Relaxed point defects in MoMg3N4 (Pmn21)

Each is one defect in a periodic cell, named by the atoms that it adds and removes. Nearby atoms may have rearranged, and its site needn't be the most stable one. Unless it was free, the lattice is the bulk crystal's, which may come from another functional.

One N vacancy (Mg24Mo8N31, charge +3), loosely relaxed in r2SCAN:
63
Lattice="6.727 5.8161 -5.2268 6.727 -5.8161 -5.2268 -6.727 5.8161 -5.2268" pbc="T T T"
N 6.776 4.818 -13.814
Mg 8.428 3.842 -13.084
Mg 5.031 3.868 -13.134
N 10.097 1 -11.258
N 3.368 6.829 -11.238
N 3.372 1.008 -11.146
Mg 1.575 1.976 -11.107
N 6.747 0.762 -11.043
N 5.209 3.925 -11.037
N 8.299 3.926 -11.007
N 1.559 3.982 -11.036
N 1.567 9.768 -11.005
Mg 5.111 1.916 -10.548
Mg 8.406 1.905 -10.504
Mo 6.749 4.794 -10.456
Mg 3.391 4.876 -10.523
Mg 1.665 7.737 -10.51
Mo 0.028 10.643 -10.451
N 6.729 -0.995 -8.635
N -0.032 4.841 -8.62
N 6.731 4.762 -8.626
N 3.415 -0.781 -8.395
N 10.127 -0.767 -8.408
N 4.907 1.823 -8.404
N -1.862 1.925 -8.426
N 8.514 1.878 -8.405
N 3.414 5.009 -8.42
N -1.842 7.685 -8.409
N 1.821 7.673 -8.414
Mg 5.097 -1.964 -7.879
Mg 8.451 -1.847 -7.932
Mo 3.414 0.944 -7.913
Mg 6.769 0.919 -7.879
Mg -1.699 3.905 -7.893
Mg 8.428 3.88 -7.883
Mg -0.017 6.794 -7.918
Mo 3.382 6.813 -7.86
Mg -0.361 0.775 -7.764
Mo 10.06 1.01 -7.846
Mg 5.053 3.896 -7.85
Mg 1.671 4.275 -7.784
Mo -3.346 6.795 -7.795
N 3.322 1.016 -6.123
N 6.691 -5.037 -5.811
N 5.172 -1.858 -5.799
N 0.032 0.8 -5.763
N 6.7 0.795 -5.79
N -1.537 3.941 -5.797
N 1.587 3.895 -5.786
N 5.213 3.928 -5.763
Mg 5.043 -3.877 -5.282
Mg 3.362 -0.961 -5.265
Mg -1.679 1.94 -5.267
Mg 5.056 1.929 -5.275
Mg -3.339 4.846 -5.324
Mg 3.405 4.889 -5.269
Mo 6.716 -0.977 -5.239
Mg 1.648 1.932 -5.169
Mo 0.001 4.817 -5.24
N 3.355 -0.765 -3.159
N -1.808 1.884 -3.192
N 1.794 1.881 -3.038
Mg -0.064 0.88 -2.716

One N vacancy (Mg24Mo8N31, charge -3), loosely relaxed in r2SCAN:
63
Lattice="6.727 5.8161 -5.2268 6.727 -5.8161 -5.2268 -6.727 5.8161 -5.2268" pbc="T T T"
N 6.727 4.816 -13.835
Mg 5.017 3.896 -13.126
Mg 8.438 3.896 -13.126
N 3.354 1.002 -11.2
N 10.101 1.005 -11.198
N 3.372 6.828 -11.22
N 6.727 0.808 -11.092
N 5.178 3.957 -11.027
N 8.276 3.956 -11.027
N 1.564 9.754 -11.01
N 1.622 3.923 -10.934
Mg 1.666 1.943 -10.494
Mg 5.058 1.933 -10.53
Mg 8.397 1.933 -10.528
Mo 6.728 4.842 -10.467
Mg 3.355 4.89 -10.475
Mg 1.666 7.722 -10.482
Mo 0.001 4.858 -10.347
N 6.728 -1.005 -8.672
N 6.728 4.804 -8.604
N 3.392 -0.82 -8.42
N 10.064 -0.819 -8.42
N -1.848 1.818 -8.428
N 1.851 1.82 -8.429
N 4.938 1.877 -8.428
N 8.517 1.877 -8.426
N 3.371 5.041 -8.374
N -1.834 7.701 -8.387
N 1.837 7.7 -8.386
Mg -1.606 3.893 -8.087
Mg 1.607 3.895 -8.089
Mg 0.001 6.69 -8.053
Mg 0.002 0.982 -7.913
Mo 3.392 0.964 -7.852
Mo 10.064 0.964 -7.852
Mg 5.026 3.88 -7.886
Mg 8.429 3.879 -7.884
Mg 5.064 -1.916 -7.808
Mg 8.392 -1.916 -7.808
Mg 6.728 0.923 -7.849
Mo 3.397 6.824 -7.822
N 3.358 1.011 -5.994
N -1.539 3.943 -5.896
N 1.541 3.943 -5.896
N 6.728 -5.032 -5.791
N 0.002 0.811 -5.8
N 6.727 0.871 -5.765
N 5.164 3.939 -5.785
N 5.106 -1.892 -5.709
Mg 5.064 -3.872 -5.267
Mg 5.062 1.908 -5.256
Mg -1.666 1.955 -5.292
Mg 1.669 1.956 -5.292
Mo 0.001 4.842 -5.31
Mg -3.334 4.862 -5.314
Mg 3.335 4.863 -5.314
Mg 3.373 -0.927 -5.249
Mo 6.727 4.821 -5.235
N -1.769 1.905 -3.185
N 1.773 1.905 -3.185
N 3.358 -0.777 -3.147
Mg 0.002 0.942 -2.671
Mo 3.334 1.006 -2.596

One N vacancy (Mg24Mo8N31, charge -1, atomic moments summing to 1.5 μB), loosely relaxed in r2SCAN:
63
Lattice="6.727 5.8161 -5.2268 6.727 -5.8161 -5.2268 -6.727 5.8161 -5.2268" pbc="T T T"
N 6.728 4.802 -13.842
Mg 5.018 3.9 -13.119
Mg 8.438 3.9 -13.119
N 3.355 1.006 -11.227
N 10.1 1.006 -11.227
N 3.37 6.83 -11.235
N 6.728 0.791 -11.097
N 5.183 3.948 -11.022
N 8.273 3.948 -11.022
N 1.56 9.758 -11.015
N 1.616 3.91 -10.939
Mg 1.664 1.926 -10.491
Mg 5.065 1.923 -10.529
Mg 8.391 1.923 -10.529
Mo 6.728 4.831 -10.458
Mg 3.364 4.886 -10.494
Mg 1.67 7.737 -10.493
Mo 0.001 4.837 -10.383
N 6.727 -1.007 -8.675
N 6.728 4.811 -8.613
N 3.387 -0.797 -8.412
N 10.069 -0.798 -8.411
N -1.815 1.841 -8.402
N 1.816 1.842 -8.401
N 4.924 1.874 -8.423
N 8.532 1.874 -8.423
N 3.383 5.046 -8.388
N -1.834 7.705 -8.393
N 1.836 7.705 -8.392
Mg -1.661 3.901 -8.05
Mg 1.663 3.902 -8.049
Mg 0.001 6.739 -8.024
Mg 0.001 0.935 -7.891
Mo 3.375 0.984 -7.851
Mo 10.081 0.983 -7.851
Mg 5.032 3.881 -7.886
Mg 8.423 3.881 -7.886
Mg 5.057 -1.913 -7.818
Mg 8.398 -1.913 -7.819
Mg 6.728 0.923 -7.845
Mo 3.387 6.824 -7.84
N 3.359 1.013 -6.009
N -1.543 3.946 -5.891
N 1.545 3.946 -5.89
N 6.728 -5.043 -5.789
N 0.001 0.797 -5.785
N 5.168 3.941 -5.789
N 5.113 -1.906 -5.713
N 6.728 0.858 -5.735
Mg 5.065 -3.89 -5.264
Mg 3.365 -0.931 -5.267
Mg -1.664 1.95 -5.297
Mg 1.666 1.95 -5.297
Mg 5.06 1.921 -5.266
Mo 0.001 4.828 -5.305
Mg -3.343 4.871 -5.307
Mg 3.345 4.871 -5.306
Mo 6.727 4.816 -5.233
N 3.345 -0.771 -3.161
N -1.792 1.899 -3.187
N 1.794 1.899 -3.187
Mg 0.001 0.946 -2.671
Mo 3.342 1.008 -2.614

One Mg vacancy (Mg23Mo8N32, charge -1, atomic moments summing to 0.7 μB), loosely relaxed in r2SCAN:
63
Lattice="6.727 5.8161 -5.2268 6.727 -5.8161 -5.2268 -6.727 5.8161 -5.2268" pbc="T T T"
N 6.729 4.656 -13.927
Mg 5.022 3.927 -13.104
Mg 8.437 3.928 -13.103
N 3.359 1.008 -11.249
N 10.1 1.009 -11.248
N 3.347 6.826 -11.222
N 1.573 9.738 -11.051
N 6.729 0.788 -11.03
N 1.549 3.93 -11.031
N 5.165 3.942 -11.005
N 8.293 3.943 -11.004
Mg 1.655 1.901 -10.476
Mg 5.057 1.92 -10.505
Mg 8.4 1.92 -10.506
Mg 3.355 4.885 -10.514
Mg 1.67 7.746 -10.495
Mo 6.729 4.797 -10.425
N 6.729 -1.02 -8.629
N 0.002 4.815 -8.623
N 6.729 4.767 -8.573
N -2.007 1.973 -8.454
N 2.011 1.972 -8.454
N 3.368 -0.796 -8.427
N 10.09 -0.796 -8.427
N 4.985 1.859 -8.415
N 8.473 1.858 -8.414
N 3.364 5.041 -8.411
N -1.806 7.708 -8.398
N 1.811 7.708 -8.397
Mg 5.024 -1.926 -7.906
Mg 8.434 -1.926 -7.906
Mg 6.728 0.917 -7.881
Mo 3.403 1.003 -7.856
Mo 10.055 1.003 -7.856
Mg -1.689 3.9 -7.895
Mg 1.693 3.898 -7.896
Mg 5.005 3.861 -7.898
Mg 8.452 3.862 -7.897
Mg 0.002 6.767 -7.905
Mo 3.369 6.82 -7.86
N 3.384 1.01 -5.996
N 6.729 -5.041 -5.819
N 5.183 -1.886 -5.804
N 6.729 0.783 -5.772
N 5.157 3.922 -5.824
N -1.55 3.95 -5.806
N 1.554 3.951 -5.806
N 0.002 0.781 -5.54
Mg 3.377 -0.93 -5.288
Mg -1.686 1.933 -5.331
Mg 1.689 1.933 -5.331
Mg 5.06 1.93 -5.269
Mo 6.729 4.785 -5.262
Mg -3.371 4.877 -5.287
Mg 3.374 4.877 -5.288
Mg 5.076 -3.914 -5.25
Mo 6.73 -1.001 -5.238
Mo 0.002 4.826 -5.244
N 3.366 -0.776 -3.185
N -1.815 1.89 -3.206
N 1.819 1.889 -3.206
Mg 0.002 0.954 -2.727
Mo 3.363 1.003 -2.634

One Mo vacancy (Mg24Mo7N32, charge -6), loosely relaxed in r2SCAN:
63
Lattice="6.727 5.8161 -5.2268 6.727 -5.8161 -5.2268 -6.727 5.8161 -5.2268" pbc="T T T"
N 6.727 4.833 -13.805
Mg 5.013 3.881 -13.146
Mg 8.442 3.882 -13.145
Mo 3.409 6.84 -13.087
N 3.428 6.901 -11.229
N 5.228 3.957 -11.071
N 8.227 3.959 -11.07
N 6.728 0.908 -10.957
N 1.59 9.81 -10.975
N 1.865 3.778 -10.872
Mg 1.707 1.864 -10.606
Mg 5.027 1.93 -10.55
Mg 8.429 1.931 -10.552
Mg 3.422 4.911 -10.623
Mo 6.727 4.823 -10.451
Mg 1.634 7.7 -10.514
Mo 0 10.624 -10.433
Mg -1.541 3.993 -8.8
Mg 1.54 3.997 -8.815
N 6.723 -0.974 -8.653
N 6.727 4.757 -8.59
N -1.772 1.807 -8.477
N 1.774 1.807 -8.48
N 4.815 1.925 -8.492
N 8.639 1.925 -8.493
N 3.44 5.055 -8.499
N -1.837 7.707 -8.401
N 1.836 7.708 -8.399
N 3.362 -0.785 -8.344
N 10.094 -0.784 -8.341
Mg 6.727 0.925 -7.903
Mg 0.002 1.008 -7.854
Mo 3.318 1.022 -7.862
Mg 0 6.667 -7.903
Mo 3.376 6.777 -7.855
Mg 5.004 3.859 -7.841
Mg 8.447 3.857 -7.84
N 0.004 4.727 -7.837
Mg 5.146 -1.825 -7.629
Mg 8.308 -1.828 -7.638
N 3.299 1.084 -6.004
N 6.728 1.188 -5.974
N -3.333 6.695 -6.022
N 3.337 6.694 -6.022
N 6.727 -5.078 -5.809
N 0.001 0.804 -5.742
N 5.137 3.993 -5.749
N 4.863 -2.037 -5.637
N -1.585 3.884 -5.595
N 1.587 3.884 -5.582
Mg 5.021 -3.951 -5.375
Mg 3.306 -0.904 -5.391
Mo 0 4.799 -5.427
Mg 5.094 1.883 -5.289
Mg -1.651 1.959 -5.194
Mg 1.653 1.957 -5.194
Mg -3.295 4.827 -5.209
Mg 3.298 4.829 -5.208
N 3.289 -0.766 -3.267
N -1.777 1.863 -3.096
N 1.778 1.86 -3.096
Mg 0 0.908 -2.659
Mo 3.353 0.957 -2.628

One Mo vacancy (Mg24Mo7N32, charge -5, atomic moments summing to 0.6 μB), loosely relaxed in r2SCAN:
63
Lattice="6.727 5.8161 -5.2268 6.727 -5.8161 -5.2268 -6.727 5.8161 -5.2268" pbc="T T T"
N 6.727 4.819 -13.828
Mg 5.011 3.891 -13.14
Mg 8.444 3.891 -13.14
Mo 3.397 6.839 -13.086
N 3.435 6.92 -11.235
N 5.236 3.96 -11.071
N 8.218 3.96 -11.07
N 6.728 0.866 -10.97
N 1.597 9.791 -10.988
N 1.933 3.736 -10.872
Mg 1.707 1.828 -10.608
Mg 3.445 4.931 -10.629
Mg 5.02 1.938 -10.548
Mg 8.434 1.938 -10.547
Mo 6.727 4.838 -10.457
Mg 1.648 7.706 -10.489
Mo 0 10.603 -10.453
Mg -1.642 3.937 -8.851
Mg 1.644 3.936 -8.849
N 6.727 4.77 -8.597
N 6.728 -0.965 -8.515
N -1.78 1.799 -8.479
N 1.781 1.799 -8.479
N 4.85 1.916 -8.468
N 8.604 1.917 -8.468
N 3.443 5.063 -8.504
N -1.846 7.719 -8.38
N 1.847 7.719 -8.38
N 3.373 -0.783 -8.347
N 10.082 -0.783 -8.347
N 0 4.766 -8.174
Mg 0.001 6.715 -7.952
Mg 0 0.982 -7.871
Mo 3.33 1.023 -7.86
Mg 5.005 3.874 -7.859
Mg 8.45 3.874 -7.859
Mo 3.385 6.786 -7.855
Mg 6.728 0.953 -7.76
Mg 5.097 -1.869 -7.604
Mg 8.358 -1.869 -7.603
N 3.294 1.104 -6.008
N -3.33 6.681 -6.027
N 3.331 6.681 -6.027
N 6.727 -5.097 -5.822
N 0.001 0.822 -5.757
N 6.728 1.088 -5.806
N 5.131 3.974 -5.762
N 4.794 -2.08 -5.647
N -1.525 3.946 -5.623
N 1.526 3.946 -5.623
Mg 5.021 -3.987 -5.382
Mg 3.283 -0.886 -5.404
Mg 5.08 1.89 -5.262
Mg -1.637 1.991 -5.219
Mg 1.638 1.991 -5.218
Mg -3.295 4.821 -5.219
Mg 3.296 4.822 -5.219
Mo 0 4.857 -5.172
N 3.285 -0.754 -3.278
N -1.773 1.881 -3.116
N 1.775 1.881 -3.115
Mg 0.001 0.915 -2.674
Mo 3.344 0.969 -2.628

One interstitial N atom (Mg24Mo8N33, charge +1), loosely relaxed in r2SCAN:
65
Lattice="6.727 5.8161 -5.2268 6.727 -5.8161 -5.2268 -6.727 5.8161 -5.2268" pbc="T T T"
N 6.77 4.812 -13.85
Mg 5.023 3.932 -13.146
Mg 8.252 3.725 -13.014
N 10.083 1.016 -11.256
N 3.354 1.132 -11.325
N 3.35 6.848 -11.241
N 1.498 9.742 -11.127
N 6.691 0.811 -11.022
N 8.276 3.938 -10.975
N 1.536 3.973 -11.045
N 5.169 3.973 -11.047
Mg 8.385 1.907 -10.502
Mg 1.658 1.971 -10.521
Mg 5.046 1.972 -10.529
Mo 6.707 4.849 -10.466
Mg 3.353 4.899 -10.535
Mg 1.647 7.755 -10.531
N 3.304 -0.508 -9.088
N 6.662 -0.997 -8.619
N 0.016 4.844 -8.634
N 6.692 4.838 -8.635
N 10.079 -0.77 -8.409
N -1.821 1.865 -8.429
N 1.789 1.934 -8.374
N 4.894 1.932 -8.383
N 8.52 1.859 -8.43
N 3.35 5.04 -8.423
N -1.805 7.746 -8.447
N 1.788 7.664 -8.435
Mg -1.662 3.871 -8.001
Mg 8.369 3.864 -8.005
Mg 8.408 -1.882 -7.92
N 3.378 -0.959 -7.928
Mg -0.026 0.941 -7.897
Mg 6.72 0.945 -7.898
Mo 10.079 1.003 -7.852
Mg 1.683 3.957 -7.874
Mg 5.017 3.956 -7.88
Mg -0.037 6.763 -7.909
Mo 3.355 6.808 -7.862
Mg 5.186 -2.097 -7.782
Mo 3.347 1.12 -7.831
N 3.344 1.085 -5.955
N -1.53 3.935 -5.889
Mg -3.382 4.859 -5.898
N 6.741 -5.012 -5.798
N -0.007 0.803 -5.804
N 6.708 0.805 -5.809
N 1.529 3.996 -5.789
N 5.169 3.992 -5.796
N 5.164 -1.883 -5.741
Mg 5.052 -3.911 -5.272
Mg 3.356 -0.885 -5.262
Mg -1.675 1.943 -5.303
Mg 1.631 1.978 -5.29
Mg 5.064 1.974 -5.293
Mo 6.737 4.84 -5.252
Mg 3.351 4.896 -5.278
Mo 6.726 -0.964 -5.239
Mo -0.037 4.847 -5.248
N -1.802 1.841 -3.208
N 1.785 1.931 -3.215
N 3.352 -0.789 -3.082
Mg 0.02 0.941 -2.682
Mo 3.354 1.07 -2.688

One interstitial N atom (Mg24Mo8N33, charge +3), loosely relaxed in r2SCAN:
65
Lattice="6.727 5.8161 -5.2268 6.727 -5.8161 -5.2268 -6.727 5.8161 -5.2268" pbc="T T T"
N 6.727 4.793 -13.86
Mg 5.042 3.916 -13.117
Mg 8.414 3.917 -13.123
Mo 3.389 6.814 -13.06
N 3.357 1.004 -11.242
N 10.101 1.002 -11.247
N 1.568 3.906 -11.174
N 3.357 6.818 -11.229
N 5.166 3.923 -11.03
N 8.284 3.921 -11.035
N 1.552 9.747 -11.033
N 6.732 0.783 -10.798
Mg 1.649 1.914 -10.505
Mg 4.971 1.964 -10.457
Mg 8.489 1.964 -10.457
Mo 6.727 4.799 -10.472
Mg 3.358 4.861 -10.523
Mg 1.66 7.747 -10.517
N 0.009 4.845 -9.38
N 6.732 4.798 -8.636
N 3.319 -0.765 -8.429
N 10.137 -0.765 -8.412
N -1.778 1.903 -8.393
N 1.783 1.902 -8.391
N 4.858 1.922 -8.404
N 8.6 1.923 -8.403
N 3.305 4.987 -8.4
N -1.776 7.691 -8.397
N 1.782 7.689 -8.401
N 6.723 -1.002 -8.317
N 0.159 4.906 -8.263
Mg 4.844 -2.039 -8.105
Mg 8.6 -2.032 -8.103
Mg 6.729 1.177 -8.084
Mg 0.003 0.91 -7.906
Mg 5.043 3.928 -7.893
Mg 8.423 3.929 -7.891
Mo 3.342 0.995 -7.838
Mo -3.327 6.779 -7.842
Mo 3.333 6.775 -7.847
Mg -1.934 3.746 -7.631
Mg 1.981 3.727 -7.584
Mg 0.003 7.167 -7.595
Mo 6.707 -1.003 -6.251
N 5.127 -1.918 -5.968
N 6.718 0.822 -5.958
N 3.368 0.998 -6.006
N 6.727 -5.033 -5.782
N 0.002 0.756 -5.809
N 5.174 3.932 -5.807
N -1.523 3.947 -5.602
N 1.543 3.944 -5.562
Mg 5.078 -3.902 -5.281
Mg 3.361 -0.956 -5.294
Mg -1.649 1.824 -5.262
Mg 5.059 1.934 -5.286
Mg -3.443 4.918 -5.259
Mg 1.652 1.817 -5.246
Mo 6.727 4.817 -5.241
Mg 3.453 4.927 -5.24
Mo 0.005 4.832 -5.037
N 3.435 -0.824 -3.173
N -1.836 1.786 -3.206
N 1.839 1.788 -3.194
Mg 0.001 0.906 -2.647

One interstitial N atom (Mg24Mo8N33, charge -1), loosely relaxed in r2SCAN:
65
Lattice="6.727 5.8161 -5.2268 6.727 -5.8161 -5.2268 -6.727 5.8161 -5.2268" pbc="T T T"
N 6.73 4.785 -13.798
Mg 5.015 3.894 -13.097
Mg 8.452 3.899 -13.097
Mo 3.372 6.814 -13.063
N 3.319 1.045 -11.226
N 10.104 1.07 -11.166
N 3.413 6.872 -11.219
N 6.716 0.857 -11.02
N 5.218 3.958 -11.004
N 8.292 3.967 -10.999
N 1.564 9.74 -10.978
Mg 5.03 1.952 -10.496
Mg 8.387 1.956 -10.476
Mg 1.687 7.718 -10.471
Mg 1.649 1.946 -10.432
Mo -0.001 4.843 -10.41
Mo 6.752 4.849 -10.431
Mg 3.56 5.014 -10.377
Mo 0.007 10.616 -10.413
N 1.848 4.043 -10.291
N 6.674 -0.954 -8.717
N 6.746 4.838 -8.586
N -0.058 4.862 -8.516
N 3.391 -0.794 -8.394
N 10.096 -0.776 -8.412
N -1.812 1.876 -8.402
N 4.91 1.902 -8.404
N 8.539 1.889 -8.379
N -1.816 7.709 -8.39
N 1.836 7.703 -8.377
N 1.789 1.81 -8.307
N 3.471 5.093 -8.255
Mg 8.397 -1.939 -8.17
Mg 1.711 3.917 -8.074
Mg -0.03 0.918 -7.869
Mg 6.723 0.936 -7.898
Mg -1.713 3.903 -7.907
Mg 0 6.788 -7.876
Mg 5.077 -1.879 -7.79
Mo 3.375 0.979 -7.821
Mg 5.079 3.884 -7.833
Mg 8.421 3.894 -7.842
Mo 3.407 6.868 -7.775
N 7.769 -2.193 -6.277
N 3.398 0.999 -5.986
N -0.017 0.805 -5.771
N 6.745 0.79 -5.792
N 5.187 3.916 -5.751
N -1.575 3.966 -5.828
N 1.569 3.971 -5.802
N 6.722 -5.067 -5.731
N 5.093 -1.828 -5.683
Mg 1.678 1.942 -5.39
Mg 5.093 -3.842 -5.262
Mg -3.36 4.902 -5.279
Mo -0.016 4.865 -5.314
Mg 3.383 4.905 -5.334
Mg 3.342 -0.911 -5.216
Mg 5.077 1.91 -5.249
Mg -1.641 1.996 -5.23
N 1.842 1.836 -3.301
N 3.337 -0.786 -3.125
N -1.763 1.934 -3.121
Mg 0.048 0.984 -2.614
Mo 3.352 1.005 -2.623

One interstitial N atom (Mg24Mo8N33, charge -3), loosely relaxed in r2SCAN:
65
Lattice="6.727 5.8161 -5.2268 6.727 -5.8161 -5.2268 -6.727 5.8161 -5.2268" pbc="T T T"
N 6.671 4.755 -13.913
Mg 5.018 3.787 -13.195
Mg 8.434 4.023 -13.149
N 3.366 6.711 -11.225
N 10.093 1.113 -11.147
N 1.485 3.91 -11.13
N 5.247 3.91 -11.132
N 1.553 9.726 -11.064
N 6.677 0.805 -11.023
N 8.298 3.981 -11.036
Mg 8.346 1.964 -10.513
Mo 0.025 4.804 -10.458
Mo 6.707 4.803 -10.458
Mg 1.724 7.739 -10.457
Mg 3.366 4.623 -10.357
Mg 1.814 1.957 -10.285
Mg 4.915 1.957 -10.285
N 3.367 2.831 -9.175
N 6.788 -1.061 -8.686
N 0.072 4.755 -8.607
N 6.659 4.754 -8.607
N -1.792 7.635 -8.555
N 10.093 -0.84 -8.457
N 3.365 -0.707 -8.537
N -1.844 1.846 -8.415
N 8.576 1.846 -8.414
N 1.782 7.812 -8.372
N 3.366 5.277 -8.299
N 1.527 1.662 -8.06
N 5.203 1.659 -8.056
Mg 8.44 -2.029 -7.966
Mg 1.829 3.744 -7.994
Mg 4.902 3.745 -7.994
Mg 5.024 -1.791 -7.922
Mo 3.365 1.097 -7.879
Mg -1.664 3.859 -7.924
Mg 8.396 3.859 -7.924
Mg 0.006 6.751 -7.932
Mg -0.179 0.798 -7.816
Mg 6.912 0.798 -7.817
Mo 10.093 0.927 -7.846
Mo 3.367 6.974 -7.777
N -3.36 6.785 -6.167
N 3.364 1.027 -5.984
N 1.571 3.983 -5.865
N 5.161 3.982 -5.865
N 6.783 -5.011 -5.797
N 5.16 -1.835 -5.809
N -1.55 3.91 -5.838
N -0.113 0.766 -5.718
N 6.846 0.766 -5.719
Mg 1.618 1.902 -5.505
Mg 5.113 1.9 -5.511
Mg -3.362 4.888 -5.369
Mg 3.366 4.926 -5.361
Mg 5.113 -3.852 -5.288
Mg 3.366 -0.897 -5.313
Mo 0.011 4.824 -5.296
Mo 6.72 4.824 -5.296
Mg -1.719 1.924 -5.23
N 1.798 1.819 -3.326
N 3.366 -0.867 -3.223
N -1.777 1.998 -3.145
Mo 3.367 0.956 -2.755
Mg 0 0.935 -2.705

One interstitial N atom (Mg24Mo8N33, charge +2, atomic moments summing to 0.7 μB), loosely relaxed in r2SCAN:
65
Lattice="6.727 5.8161 -5.2268 6.727 -5.8161 -5.2268 -6.727 5.8161 -5.2268" pbc="T T T"
N 6.733 4.802 -13.852
Mg 5.053 3.905 -13.117
Mg 8.413 3.894 -13.122
Mo 3.398 6.826 -13.069
N 3.356 1.01 -11.233
N 10.107 0.997 -11.242
N 3.362 6.825 -11.236
N 1.559 3.934 -11.137
N 5.174 3.937 -11.029
N 8.288 3.932 -11.033
N 1.555 9.753 -11.031
N 6.734 0.781 -10.824
Mg 1.646 1.93 -10.502
Mg 4.996 1.964 -10.482
Mg 8.472 1.96 -10.491
Mo 6.734 4.805 -10.463
Mg 3.359 4.873 -10.517
Mg 1.664 7.746 -10.52
N -0.303 5.025 -9.244
N 6.737 4.794 -8.626
N 3.321 -0.773 -8.424
N 10.148 -0.761 -8.414
N -1.771 1.918 -8.39
N 1.802 1.882 -8.393
N 4.869 1.911 -8.426
N 8.61 1.917 -8.432
N 3.333 4.991 -8.396
N -1.781 7.689 -8.392
N 1.775 7.669 -8.399
N 6.74 -1.008 -8.343
N 0.124 4.714 -8.183
Mg 4.879 -2.025 -8.101
Mg 8.589 -2.011 -8.075
Mg 6.741 1.143 -8.102
Mg 0.01 0.921 -7.904
Mg 5.044 3.909 -7.891
Mg 8.434 3.914 -7.891
Mo 3.358 0.99 -7.838
Mo -3.337 6.789 -7.836
Mo 3.339 6.773 -7.845
Mg -1.853 3.804 -7.657
Mg 1.908 3.761 -7.665
Mg -0.007 6.978 -7.678
Mo 6.713 -0.975 -6.155
N 5.135 -1.92 -5.975
N 6.742 0.856 -5.999
N 3.381 0.997 -6.002
N 6.731 -5.032 -5.786
N 0.009 0.763 -5.804
N 5.184 3.934 -5.802
N -1.532 3.94 -5.588
N 1.551 3.938 -5.59
Mg 5.084 -3.89 -5.285
Mg 3.38 -0.957 -5.291
Mg -1.649 1.84 -5.266
Mg 1.668 1.837 -5.255
Mg 5.08 1.925 -5.29
Mg -3.429 4.913 -5.257
Mg 3.441 4.909 -5.251
Mo 6.733 4.819 -5.233
Mo 0.013 4.825 -5.047
N 3.417 -0.814 -3.158
N -1.835 1.79 -3.209
N 1.833 1.805 -3.194
Mg 0.001 0.912 -2.654

One interstitial Mg atom (Mg25Mo8N32, charge +2), loosely relaxed in r2SCAN:
65
Lattice="6.727 5.8161 -5.2268 6.727 -5.8161 -5.2268 -6.727 5.8161 -5.2268" pbc="T T T"
N 6.727 4.826 -13.813
Mg 5.023 3.906 -13.094
Mg 8.421 3.869 -13.121
N 3.366 7.073 -11.298
N 6.87 0.711 -11.088
N 3.365 1.126 -11.138
N 1.671 3.892 -10.952
N 5.061 3.892 -10.951
N 8.245 3.924 -11.027
N 1.534 9.798 -11.013
Mg 3.365 5.19 -10.754
Mg 1.446 1.804 -10.688
Mg 5.286 1.804 -10.693
Mg 8.445 1.909 -10.551
Mo 0.039 4.796 -10.465
Mo 6.693 4.796 -10.465
Mg 1.643 7.805 -10.506
Mg 3.368 3.032 -9.684
N 6.732 -0.991 -8.586
N 0.001 4.788 -8.642
N 6.73 4.788 -8.642
N -1.791 1.919 -8.469
N 1.877 1.917 -8.504
N 4.855 1.917 -8.505
N 8.523 1.919 -8.469
N 3.366 4.915 -8.536
N 3.366 -0.81 -8.393
N 1.843 7.661 -8.427
N 10.092 -0.736 -8.307
N -1.795 7.687 -8.331
Mg 0.047 6.724 -7.951
Mg 5.038 -1.948 -7.894
Mg 8.435 -1.911 -7.867
Mg 0.011 0.966 -7.902
Mg 6.721 0.966 -7.903
Mo 10.093 1.096 -7.902
Mg -1.693 3.909 -7.885
Mg 8.424 3.909 -7.884
Mo 3.366 6.735 -7.897
Mo 3.367 0.942 -7.832
Mg 1.631 3.915 -7.776
Mg 5.101 3.916 -7.775
Mo -3.362 6.831 -7.789
N 3.366 6.727 -6.064
N 3.366 0.971 -6.003
N 6.589 -5.105 -5.861
N 5.214 -1.891 -5.8
N -0.019 0.766 -5.781
N 6.75 0.766 -5.781
N -1.529 3.982 -5.786
N 1.576 3.865 -5.718
N 5.156 3.865 -5.718
Mg 5.014 -3.906 -5.324
Mg 3.366 -0.97 -5.259
Mg -1.639 1.989 -5.279
Mg -3.361 4.901 -5.28
Mg 1.674 1.868 -5.215
Mg 5.058 1.868 -5.214
Mo 0.038 4.796 -5.201
Mg 3.366 4.84 -5.198
Mo 6.693 4.796 -5.201
N -1.837 1.845 -3.2
N 3.366 -0.754 -3.117
N 1.8 1.871 -3.105
Mg -0.041 0.908 -2.724
